Relaxed structures from a DFT study of interstitial H in amorphous InGaZnO4 (cooled at 3 K/ps)

They can include metastable forms and reference structures, such as a clean host or a free molecule. Learned potentials proposed many of the starting structures, and made any amorphous part.

A periodic cell (24 Ga, 1 H, 24 In, 96 O and 24 Zn atoms, charge -1), relaxed in HSE06:
169
Lattice="12.899 0 0 0 12.899 0 0 0 12.899" pbc="T T T"
O 11.225 3.436 0.008
O 1.762 2.976 0.222
O 5.294 3.605 0.312
O 7.877 4.493 0.314
O 5.501 6.528 0.257
O 2.326 7.771 0.507
O 8.088 8.319 0.478
O 11.034 8.596 0.561
Zn 1.992 1.037 0.733
O 0.247 5.294 0.785
O 8.982 10.997 0.768
Ga 9.61 7.444 0.892
Ga 5.181 1.002 1.115
Ga 6.255 5.015 1.059
Zn 3.569 3.372 1.196
In 4.385 8.364 1.202
Zn 1.465 9.59 1.154
O 3.28 10.318 1.175
O 6.932 1.508 1.271
In 12.867 3.311 1.36
In 9.802 4.392 1.393
In 8.483 0.032 1.464
O 5.196 12.087 1.489
Ga 11.756 0.075 1.646
Zn 10.589 10.214 1.667
O 3.54 1.486 1.764
In 1.828 6.178 1.775
Zn 7.635 9.74 1.905
O 0.351 1.263 1.952
O 10.241 0.912 2.217
O 12.071 11.291 2.233
O 3.038 4.665 2.418
O 9.487 6.348 2.414
Ga 3.687 11.549 2.449
O 5.859 9.025 2.581
O 11.455 3.929 2.762
O 6.129 5.279 2.855
O 3.422 7.317 2.87
O 8.685 3.601 2.956
O 9.44 9.274 3.009
O 1.268 9.437 3.024
O 7.667 11.555 3.037
O 2.185 12.274 3.315
O 0.8 6.651 3.504
Ga 1.172 0.906 3.631
O 5.491 1.428 3.665
Zn 10.027 2.227 3.672
Zn 7.126 2.49 3.699
Zn 12.13 5.468 3.687
In 7.959 5.379 3.825
In 4.208 5.6 3.869
Zn 9.98 7.689 3.889
Ga 2.04 8.106 4.04
Zn 6.255 12.548 3.952
O 2.087 2.359 4.098
In 0.394 10.921 4.118
O 4.619 11.305 4.067
Ga 5.113 9.457 4.186
H 10.986 9.985 4.248
Ga 3.926 2.007 4.418
O 12.701 0.073 4.505
O 8.446 1.321 4.468
In 8.472 10.446 4.717
O 3.563 8.891 4.927
O 4.176 3.721 5.01
O 11.289 6.776 4.964
O 11.581 10.131 4.989
O 8.415 6.947 5.06
O 7.295 3.91 5.22
O 11.053 2.222 5.359
O 0.007 4.527 5.401
O 6.495 9.372 5.429
Zn 3.255 11.94 5.438
Zn 1.93 3.806 5.476
O 5.253 6.276 5.552
O 2.387 5.74 5.682
O 1.152 8.388 5.718
O 7.042 12.265 5.785
Ga 11.621 0.573 5.905
O 3.59 0.88 5.876
In 0.338 6.574 5.996
Zn 6.725 7.464 6.021
O 1.51 11.161 6.001
Ga 8.421 0.561 6.109
Zn 5.673 4.28 6.069
Ga 11.571 3.685 6.264
O 10.054 12.624 6.327
Zn 9.883 6.623 6.362
Zn 10.384 10.642 6.514
O 10.021 4.652 6.575
Zn 8.378 3.533 6.723
In 2.631 9.371 6.782
In 6.204 10.835 6.973
O 4.135 10.932 6.96
In 3.739 6.042 7.179
O 1.845 2.912 7.269
O 12.613 0.564 7.452
Ga 3.055 1.556 7.51
O 7.906 1.727 7.501
O 5.305 4.764 7.86
O 7.143 7.148 7.87
O 3.603 7.915 7.915
In 0.624 11.676 7.888
O 12.866 6.203 8.031
O 10.135 7.563 8.003
O 11.634 10.645 7.971
O 11.88 3.44 8.093
O 7.743 10.268 8.234
O 4.613 2.17 8.31
Zn 6.205 1.119 8.569
O 8.361 4.209 8.612
In 0.922 4.364 8.566
Zn 10.373 4.734 8.57
O 2.752 0.15 8.729
O 2.114 10.4 8.678
O 5.756 12.151 8.737
Zn 11.736 1.588 8.832
In 8.472 8.363 8.825
Ga 3.92 11.406 8.81
O 2.907 5.004 8.864
Ga 4.276 3.74 9.247
In 6.696 5.601 9.192
Zn 11.67 7.275 9.189
O 5.069 9.827 9.334
Ga 8.51 2.544 9.416
O 9.923 1.393 9.634
Ga 4.205 8.246 9.609
Ga 11.201 10.695 9.739
Ga 6.711 10.625 9.772
O 10.721 5.613 10.217
O 0.003 11.554 10.171
O 7.16 1.597 10.265
O 5.292 6.997 10.349
O 11.377 8.93 10.34
O 3.083 2.778 10.499
O 5.637 4.222 10.453
O 12.442 1.609 10.615
O 0.504 4.303 10.61
O 7.773 9.16 10.604
O 9.752 11.39 10.552
O 7.934 6.435 10.694
O 2.68 8.426 10.652
Zn 8.457 0.009 10.763
In 3.298 0.749 10.78
In 1.804 10.361 10.787
O 3.59 11.48 10.773
O 8.988 3.448 11.118
Ga 9.142 5.268 11.316
O 6.984 11.574 11.333
Ga 0.01 0.053 11.409
Ga 1.995 3.838 11.508
O 0.148 7.13 11.466
Zn 4.721 5.459 11.623
In 10.589 1.849 11.687
Ga 1.986 7.121 11.71
In 12.069 5.281 11.862
O 2.802 5.475 11.899
In 6.707 7.809 11.853
Zn 8.692 10.383 11.886
O 1.723 0.062 12.042
Ga 12.136 8.668 12
O 4.846 0.637 12.172
In 7.185 2.593 12.257
O 8.81 1.023 12.433
O 0.566 9.884 12.378
In 5.079 11.347 12.369
O 5.354 9.298 12.493
O 11.641 0.169 12.717
O 10.153 5.956 12.755

A periodic cell (24 Ga, 24 In, 96 O and 24 Zn atoms), relaxed in r2SCAN:
168
Lattice="12.899 0 0 0 12.899 0 0 0 12.899" pbc="T T T"
O 11.252 3.422 0.039
O 7.875 4.585 0.236
O 5.477 6.591 0.238
O 1.76 2.964 0.265
O 5.256 3.729 0.291
O 2.282 7.79 0.537
O 8.082 8.26 0.531
O 11.052 8.588 0.586
O 8.943 10.989 0.69
Zn 2.042 1.028 0.772
O 0.218 5.288 0.828
Ga 9.63 7.421 0.911
Ga 6.274 5.099 1.053
Ga 5.223 1.02 1.185
Zn 3.582 3.413 1.216
In 4.38 8.384 1.187
Zn 1.432 9.603 1.216
In 8.512 0.108 1.348
O 6.949 1.631 1.252
O 3.255 10.284 1.258
In 12.886 3.288 1.439
In 9.817 4.392 1.384
O 5.265 12.082 1.468
Zn 10.511 10.197 1.589
Ga 11.747 0.074 1.706
O 3.578 1.532 1.794
In 1.808 6.177 1.805
O 0.387 1.192 1.992
Zn 7.613 9.721 1.955
O 10.25 1.003 2.192
O 11.816 11.302 2.426
O 2.978 4.633 2.484
O 9.603 6.383 2.466
Ga 3.789 11.511 2.48
O 5.853 9.029 2.58
O 11.435 3.899 2.824
O 8.664 3.638 2.921
O 6.137 5.332 2.853
O 3.391 7.327 2.883
O 9.309 9.386 3.042
O 7.861 11.734 2.956
O 1.08 9.454 3.066
O 2.366 12.281 3.406
O 5.529 1.363 3.635
Zn 7.109 2.524 3.601
O 0.772 6.649 3.556
Ga 1.202 0.78 3.672
Zn 10.03 2.285 3.68
Zn 12.038 5.51 3.691
In 7.999 5.447 3.806
In 4.194 5.601 3.892
Zn 6.357 12.495 3.933
Zn 10.037 7.899 3.986
Ga 1.972 8.145 4.028
O 2.072 2.279 4.134
O 4.754 11.265 4.084
Ga 5.115 9.383 4.22
In 0.046 10.709 4.316
O 8.417 1.378 4.429
Ga 3.936 1.943 4.377
In 9.274 11.073 4.402
O 12.692 12.855 4.517
O 3.467 8.932 4.898
O 4.2 3.667 4.985
O 11.292 6.822 5.015
O 11.057 9.959 5.025
O 8.469 7.001 5.059
O 7.327 3.94 5.189
O 10.993 2.149 5.427
Zn 1.941 3.768 5.44
O 0.009 4.479 5.38
Zn 3.218 11.899 5.361
O 6.393 9.198 5.51
O 5.263 6.233 5.597
O 7.357 11.995 5.628
O 2.405 5.712 5.69
O 1.001 8.45 5.739
Ga 11.584 0.468 5.888
O 3.675 0.832 5.878
O 9.989 12.441 5.889
Ga 8.42 0.571 6.044
In 0.376 6.517 5.98
O 1.446 11.141 6.018
Zn 5.694 4.235 6.053
Zn 6.769 7.399 6.052
Ga 11.606 3.619 6.277
Zn 9.849 6.549 6.381
O 10.066 4.628 6.602
Zn 8.392 3.518 6.686
In 2.595 9.365 6.792
Zn 11.176 9.366 6.795
In 6.245 10.761 6.856
O 4.135 10.924 6.905
In 3.766 5.996 7.206
O 1.874 2.893 7.253
O 7.914 1.673 7.438
O 12.486 0.501 7.47
Ga 3.083 1.528 7.478
O 7.483 6.954 7.8
O 10.348 7.884 7.795
O 5.348 4.679 7.877
O 3.583 7.888 7.915
O 12.895 6.185 8.044
O 11.932 10.536 8.039
In 0.796 11.787 7.969
O 11.918 3.402 8.118
O 7.786 10.163 8.153
O 4.593 2.067 8.43
Zn 6.246 1.083 8.527
O 8.393 4.165 8.578
In 0.964 4.334 8.579
Zn 10.416 4.651 8.605
O 5.823 12.108 8.611
O 2.675 0.118 8.675
O 2.215 10.371 8.733
Ga 3.976 11.363 8.762
Zn 11.752 1.566 8.872
O 2.955 4.977 8.906
In 8.576 8.324 8.86
In 6.75 5.562 9.184
Zn 11.756 7.236 9.247
Ga 4.319 3.699 9.288
O 5.113 9.798 9.312
Ga 8.542 2.55 9.436
O 9.928 1.361 9.626
Ga 4.215 8.232 9.603
Ga 6.772 10.605 9.673
Ga 11.324 10.68 9.754
O 7.163 1.599 10.206
O 10.716 5.664 10.178
O 0.089 11.577 10.219
O 5.332 6.962 10.299
O 11.356 8.894 10.362
O 5.717 4.17 10.5
O 9.84 11.397 10.479
O 3.107 2.796 10.555
O 0.511 4.289 10.625
O 7.991 6.487 10.649
O 7.83 9.173 10.597
Zn 8.529 0.015 10.664
O 12.457 1.597 10.657
O 2.746 8.442 10.718
O 3.701 11.544 10.744
In 3.363 0.77 10.775
In 1.893 10.399 10.859
O 9.021 3.455 11.108
O 7.058 11.612 11.202
Ga 9.111 5.274 11.359
O 0.162 7.126 11.444
Ga 0.055 0.054 11.478
Ga 1.993 3.84 11.557
Zn 4.738 5.434 11.636
In 10.603 1.837 11.723
Ga 2.002 7.127 11.735
In 6.727 7.839 11.848
Zn 8.755 10.42 11.81
In 12.075 5.269 11.873
O 2.816 5.478 11.932
Ga 12.159 8.665 12.019
O 1.793 0.045 12.075
O 4.959 0.737 12.183
In 7.037 2.636 12.161
In 5.225 11.418 12.313
O 8.787 1.023 12.356
O 0.571 9.905 12.412
O 5.387 9.353 12.481
O 11.657 0.119 12.766
O 10.187 5.954 12.75
